Relaxed structures from a DFT study of Ti on Cu's site at the coherent twin boundary on (111) in Cu (Fm-3m)

They can include metastable forms and reference structures, such as a clean host or a free molecule. Learned potentials proposed many of the starting structures, and made any amorphous part.

A guest at one site (Cu191Ti), relaxed in r2SCAN:
192
Lattice="7.5852 -4.3793 0 0 8.7586 0 0 0 33.0426" pbc="T T T"
Cu 5.068 -2.926 2.063
Cu 1.285 -0.742 2.1
Cu 3.802 -0.738 2.07
Cu 6.323 -0.717 2.07
Cu 0 1.484 2.1
Cu 2.517 1.453 2.063
Cu 5.045 1.455 2.07
Cu 3.783 3.642 2.07
Cu 6.3 3.637 2.1
Cu 1.262 3.662 2.07
Cu 2.54 5.834 2.07
Cu 0 5.852 2.063
Cu 6.322 -3.65 4.145
Cu 5.061 -1.462 4.133
Cu 1.263 0.729 4.145
Cu 3.788 0.727 4.133
Cu 6.321 0.735 4.133
Cu 2.524 2.917 4.133
Cu 1.265 5.114 4.133
Cu 3.797 5.106 4.133
Cu 0 7.3 4.145
Cu 2.544 -1.469 4.152
Cu 0 2.937 4.152
Cu 5.042 2.911 4.152
Cu 3.8 -2.194 6.207
Cu 6.322 -2.189 6.198
Cu 0 0 6.207
Cu 2.529 -0.001 6.198
Cu 5.057 0 6.199
Cu 1.264 2.191 6.198
Cu 3.785 2.186 6.207
Cu 6.32 2.19 6.198
Cu 0 4.388 6.207
Cu 2.528 4.379 6.199
Cu 5.056 4.378 6.198
Cu 1.265 6.569 6.198
Cu 5.06 -2.921 8.27
Cu 1.265 -0.731 8.267
Cu 3.792 -0.73 8.266
Cu 6.322 -0.731 8.266
Cu 0 1.461 8.267
Cu 2.525 1.458 8.27
Cu 5.057 1.461 8.266
Cu 1.264 3.649 8.266
Cu 3.794 3.649 8.266
Cu 6.32 3.649 8.267
Cu 0 5.843 8.27
Cu 2.528 5.84 8.266
Cu 3.793 -2.19 10.334
Cu 6.322 -2.19 10.335
Cu 0 0 10.33
Cu 2.528 -0.001 10.335
Cu 5.057 0 10.33
Cu 1.263 2.19 10.335
Cu 3.792 2.189 10.334
Cu 6.32 2.191 10.335
Cu 0 4.38 10.334
Cu 2.528 4.379 10.33
Cu 5.057 4.378 10.335
Cu 1.265 6.57 10.335
Cu 6.322 -3.65 12.393
Cu 2.529 -1.46 12.396
Cu 5.058 -1.459 12.393
Cu 1.264 0.73 12.393
Cu 3.793 0.729 12.393
Cu 6.32 0.73 12.393
Cu 0 2.92 12.396
Cu 2.528 2.92 12.393
Cu 5.056 2.919 12.396
Cu 1.265 5.11 12.393
Cu 3.792 5.108 12.393
Cu 0 7.299 12.393
Cu 5.057 -2.92 14.454
Cu 1.265 -0.73 14.455
Cu 3.793 -0.73 14.455
Cu 6.32 -0.729 14.455
Cu 0 1.46 14.455
Cu 2.528 1.459 14.454
Cu 5.056 1.459 14.455
Cu 3.792 3.649 14.455
Cu 6.321 3.649 14.455
Cu 1.265 3.65 14.455
Cu 0 5.84 14.454
Cu 2.529 5.838 14.455
Cu 3.793 -2.19 16.516
Cu 6.321 -2.189 16.516
Cu 0 0 16.516
Cu 2.529 0 16.516
Cu 5.057 0 16.516
Cu 1.264 2.19 16.516
Cu 3.793 2.19 16.516
Cu 6.321 2.189 16.516
Cu 0 4.379 16.516
Cu 2.528 4.379 16.516
Cu 5.056 4.379 16.516
Cu 1.264 6.569 16.516
Cu 6.321 -3.649 18.576
Cu 2.528 -1.459 18.578
Cu 5.056 -1.459 18.576
Cu 1.265 0.73 18.576
Cu 3.793 0.73 18.576
Cu 6.32 0.729 18.576
Cu 0 2.919 18.578
Cu 2.529 2.92 18.576
Cu 5.057 2.92 18.578
Cu 1.265 5.108 18.576
Cu 3.792 5.109 18.576
Cu 0 7.298 18.576
Cu 5.056 -2.919 20.636
Cu 1.264 -0.73 20.638
Cu 3.793 -0.729 20.638
Cu 6.32 -0.73 20.638
Cu 0 1.459 20.638
Cu 2.529 1.46 20.636
Cu 5.058 1.459 20.638
Cu 1.265 3.649 20.638
Cu 6.322 3.65 20.638
Cu 3.792 3.651 20.638
Cu 0 5.839 20.636
Cu 2.528 5.838 20.638
Cu 3.792 -2.189 22.697
Cu 6.32 -2.191 22.697
Cu 0 0 22.701
Cu 2.528 0.001 22.697
Cu 5.057 0 22.701
Cu 1.265 2.189 22.697
Cu 3.793 2.19 22.697
Cu 6.322 2.19 22.697
Cu 0 4.379 22.697
Cu 2.528 4.379 22.701
Cu 5.057 4.381 22.697
Cu 1.263 6.569 22.697
Cu 6.32 -3.649 24.765
Cu 2.525 -1.458 24.761
Cu 5.057 -1.461 24.765
Cu 1.265 0.731 24.765
Cu 3.792 0.73 24.765
Cu 6.322 0.731 24.765
Cu 0 2.916 24.761
Cu 2.528 2.919 24.765
Cu 5.06 2.921 24.761
Cu 1.264 5.11 24.765
Cu 3.794 5.109 24.765
Cu 0 7.297 24.765
Cu 3.785 -2.186 26.824
Cu 6.32 -2.19 26.833
Cu 0 0 26.825
Cu 2.529 0.001 26.833
Cu 5.057 0 26.832
Cu 1.265 2.19 26.833
Cu 3.8 2.194 26.824
Cu 6.322 2.189 26.833
Cu 0 4.371 26.824
Cu 2.528 4.379 26.832
Cu 5.056 4.38 26.833
Cu 1.264 6.568 26.833
Cu 5.042 -2.911 28.879
Cu 1.263 -0.729 28.886
Cu 3.788 -0.727 28.898
Cu 6.321 -0.735 28.898
Cu 0 1.459 28.886
Cu 2.544 1.469 28.879
Cu 5.061 1.462 28.898
Cu 1.265 3.644 28.898
Cu 6.322 3.65 28.886
Cu 3.797 3.652 28.898
Cu 0 5.821 28.879
Cu 2.524 5.841 28.898
Cu 6.3 -3.637 30.931
Cu 1.285 0.742 30.931
Cu 0 7.275 30.931
Cu 2.517 -1.453 30.968
Cu 5.045 -1.455 30.961
Cu 3.802 0.738 30.961
Cu 6.323 0.717 30.961
Cu 0 2.906 30.968
Cu 2.54 2.924 30.961
Cu 5.068 2.926 30.968
Cu 1.262 5.097 30.961
Cu 3.783 5.117 30.961
Cu 3.793 -2.19 33.037
Cu 6.303 -2.158 33.037
Ti 0 0 33.037
Cu 2.565 0 33.037
Cu 5.057 0 33.037
Cu 1.282 2.221 33.037
Cu 3.793 2.19 33.037
Cu 6.303 2.158 33.037
Cu 0 4.379 33.037
Cu 2.528 4.379 33.037
Cu 5.021 4.379 33.037
Cu 1.282 6.538 33.037
